Crystal record: La3PdGa5 (P-62m)

This crystal was built from Sc3PtGa5 (P-62m; itself a constructed crystal) by replacing Sc by La, then replacing Pt by Pd.

The geometry is from r2SCAN (VASP, 450 eV cutoff) under symmetry constraints. Single-point runs followed with MVS (VASP). Values from PBEsol (VASP) and the machine-learned potential PET-OMat-S follow a separate relaxation.

Computing times, on virtual CPUs of a shared AMD EPYC server
Method | k-points | One run
r2SCAN (VASP) | 6×6×8 | 2.9 min on 16 CPUs
PBEsol (VASP) | 6×6×8 | 2.6 min on 4 CPUs
MVS (VASP) | 6×6×8 | 10 min on 4 CPUs
PET-OMat-S | n/a | under 1 s on 1 CPU
One run is the wall time to compute the 9-atom cell from scratch, at fixed geometry with those k-points, plus any analysis of its bands, orbitals and charges, which differs between methods.

MVS is the meta-GGA “made very simple”, a forerunner of SCAN. The density of states is a broadened average over interpolated bands, and can be 20% or more from the value at the Fermi level itself.

Hexagonal, P-62m (No. 189), with a = 7.253 Å, c = 4.484 Å
La 3f (0, 0.4099, 0)
Ga 2d (1/3, 2/3, 1/2), 3g (0, 0.7688, 1/2)
Pd 1a (0, 0, 0)

Method | Formation energy (eV/atom) | Volume per atom (Å³) | Bulk modulus (GPa) | Density of states at E_F (states/eV per atom)
r2SCAN | −0.740 | 22.70 | n/a | 0.50
PBEsol | −0.689 | 21.78 | n/a | 0.62
PET-OMat-S | −0.676 | 22.93 | 62 | n/a
MVS | n/a | n/a | n/a | 0.41

It has no band gap in r2SCAN, and the states at the Fermi level are mainly La d and Ga p.

At 0 K, PET-OMat-S finds no imaginary vibration in a supercell of 72 atoms.